Relaxed structures: Fm-3m Li2S(111) on I4/mmm Pr2O2Te(101)

4 cells of Li2S(111) on 2 of Pr2O2Te(101), with [10-1] along [010]; the film is strained by +1.9% and −1.9% in the plane and +0.1% along its normal. The learned potential PET-MAD placed the film on the substrate, for up to three pairs of terminations. DFT then relaxed up to 6 Å on each side of the interface, with the rest of the substrate held and the rest of the film rigid, and the same atoms of each slab alone.

The interface (48 Li, 20 O, 20 Pr, 24 S and 10 Te atoms), relaxed in r2SCAN+rVV10:
122
Lattice="4.0784 0 0 0 13.5953 0 0 0 51.2" pbc="T T F"
Pr 0 0.41 6.875
Pr 2.039 7.208 6.875
O 2.039 1.417 7.013
O 0 8.215 7.013
Te 0.001 4.768 7.943
Te 2.04 11.566 7.943
O 0.001 1.121 8.986
O 2.04 7.918 8.986
Pr 2.039 2.297 9.248
Pr 0 9.095 9.248
Pr 2.039 6.18 10.625
Pr 0 12.978 10.625
O 2.039 0.57 10.929
O 0 7.368 10.929
Te 0 3.67 11.925
Te 2.039 10.468 11.925
O 2.039 6.763 12.898
O 0 13.561 12.898
Pr 2.039 1.093 13.252
Pr 0 7.89 13.252
Pr 2.039 5.025 14.489
Pr 0 11.822 14.489
O 0 6.152 14.843
O 2.039 12.949 14.843
Te 0 2.447 15.816
Te 2.039 9.245 15.816
O 2.039 5.54 16.788
O 0 12.338 16.788
Pr 0 6.667 17.142
Pr 2.039 13.464 17.142
Pr 2.039 3.801 18.379
Pr 0 10.599 18.379
O 0 4.928 18.733
O 2.039 11.726 18.733
Te 0 1.224 19.706
Te 2.039 8.021 19.706
O 2.012 4.339 20.672
O 0.028 11.136 20.672
Pr 4.051 5.463 21.038
Pr 2.068 12.26 21.038
Pr 1.97 2.588 22.258
Pr 0.07 9.386 22.259
O 4.011 3.716 22.594
O 2.107 10.514 22.595
Te 3.93 0.025 23.688
Te 2.189 6.823 23.687
O 1.911 3.15 24.528
O 0.13 9.948 24.528
Pr 3.977 4.171 24.91
Pr 2.142 10.97 24.909
Li 1.828 1.565 25.435
Li 0.216 8.366 25.439
Li 3.538 0.035 26.614
Li 2.581 6.832 26.61
S 3.376 2.29 27.266
S 0.626 5.784 27.296
S 2.741 9.087 27.266
S 1.414 12.582 27.297
Li 2.816 4.474 28.129
Li 3.303 11.271 28.13
Li 1.303 1.314 28.154
Li 0.737 8.11 28.154
Li 0.898 5.724 29.737
Li 1.142 12.522 29.737
Li 3.2 2.299 29.759
Li 2.918 9.097 29.759
S 1.094 1.189 30.593
S 2.995 4.579 30.574
S 0.946 7.987 30.593
S 3.124 11.376 30.574
Li 3.059 0.063 31.41
Li 1.02 3.462 31.41
Li 3.059 6.86 31.41
Li 1.02 10.259 31.41
Li 1.022 1.174 33.043
Li 3.061 4.573 33.043
Li 1.022 7.972 33.043
Li 3.061 11.371 33.043
S 3.06 0.052 33.864
S 1.021 3.451 33.864
S 3.06 6.85 33.864
S 1.021 10.248 33.864
Li 3.059 2.329 34.683
Li 1.02 5.727 34.683
Li 3.059 9.126 34.683
Li 1.02 12.525 34.683
Li 3.061 0.041 36.316
Li 1.022 3.44 36.316
Li 3.061 6.839 36.316
Li 1.022 10.238 36.316
S 3.06 2.318 37.136
S 1.021 5.717 37.136
S 3.06 9.116 37.136
S 1.021 12.514 37.136
Li 1.02 1.196 37.955
Li 3.059 4.594 37.955
Li 1.02 7.993 37.955
Li 3.059 11.392 37.955
Li 3.061 2.307 39.588
Li 1.022 5.706 39.588
Li 3.061 9.105 39.588
Li 1.022 12.504 39.588
S 1.022 1.189 40.391
S 3.061 4.588 40.391
S 1.022 7.987 40.391
S 3.061 11.385 40.391
Li 3.059 0.069 41.22
Li 1.019 3.467 41.22
Li 3.059 6.866 41.22
Li 1.019 10.265 41.22
Li 1.023 1.181 42.829
Li 3.063 4.58 42.829
Li 1.023 7.978 42.829
Li 3.063 11.377 42.829
S 3.06 0.049 43.678
S 1.021 3.448 43.678
S 3.06 6.847 43.678
S 1.021 10.246 43.678
Li 3.058 2.325 44.338
Li 1.019 5.724 44.338
Li 3.058 9.123 44.338
Li 1.019 12.521 44.338

The strained slab of Fm-3m Li2S(111) alone (48 Li and 24 S atoms), relaxed in r2SCAN+rVV10:
72
Lattice="4.0784 0 0 0 13.5953 0 0 0 30.72" pbc="T T F"
Li 3.058 0.057 6.522
Li 1.019 3.456 6.522
Li 3.057 6.854 6.523
Li 1.022 10.255 6.522
S 3.06 2.333 7.182
S 1.02 5.733 7.181
S 3.062 9.13 7.182
S 1.021 12.53 7.181
Li 1.022 1.2 8.03
Li 3.06 4.599 8.029
Li 1.017 8 8.028
Li 3.062 11.396 8.028
Li 3.059 2.316 9.639
Li 1.022 5.714 9.638
Li 3.059 9.113 9.639
Li 1.02 12.512 9.639
S 1.021 1.195 10.469
S 3.06 4.594 10.468
S 1.021 7.992 10.468
S 3.06 11.391 10.468
Li 3.059 0.076 11.27
Li 1.02 3.475 11.27
Li 3.059 6.874 11.27
Li 1.02 10.272 11.27
Li 1.022 1.188 12.903
Li 3.061 4.587 12.903
Li 1.022 7.985 12.903
Li 3.061 11.384 12.903
S 3.061 0.065 13.724
S 1.022 3.464 13.724
S 3.061 6.863 13.724
S 1.022 10.262 13.724
Li 3.059 2.342 14.543
Li 1.02 5.741 14.543
Li 3.059 9.139 14.543
Li 1.02 12.538 14.543
Li 3.061 0.055 16.176
Li 1.022 3.454 16.176
Li 3.061 6.852 16.176
Li 1.022 10.251 16.176
S 3.061 2.331 16.997
S 1.022 5.73 16.997
S 3.061 9.129 16.997
S 1.022 12.528 16.997
Li 1.02 1.209 17.816
Li 3.059 4.608 17.816
Li 1.02 8.007 17.816
Li 3.059 11.405 17.816
Li 3.061 2.321 19.448
Li 1.022 5.719 19.448
Li 3.061 9.118 19.448
Li 1.022 12.517 19.448
S 1.022 1.202 20.251
S 3.061 4.601 20.251
S 1.022 8 20.251
S 3.061 11.399 20.251
Li 3.059 0.082 21.08
Li 1.02 3.481 21.08
Li 3.059 6.88 21.08
Li 1.02 10.278 21.08
Li 1.024 1.194 22.69
Li 3.063 4.593 22.69
Li 1.024 7.992 22.69
Li 3.063 11.391 22.69
S 3.06 0.062 23.538
S 1.021 3.461 23.538
S 3.06 6.86 23.538
S 1.021 10.259 23.538
Li 3.058 2.338 24.198
Li 1.019 5.737 24.198
Li 3.058 9.136 24.198
Li 1.019 12.535 24.198
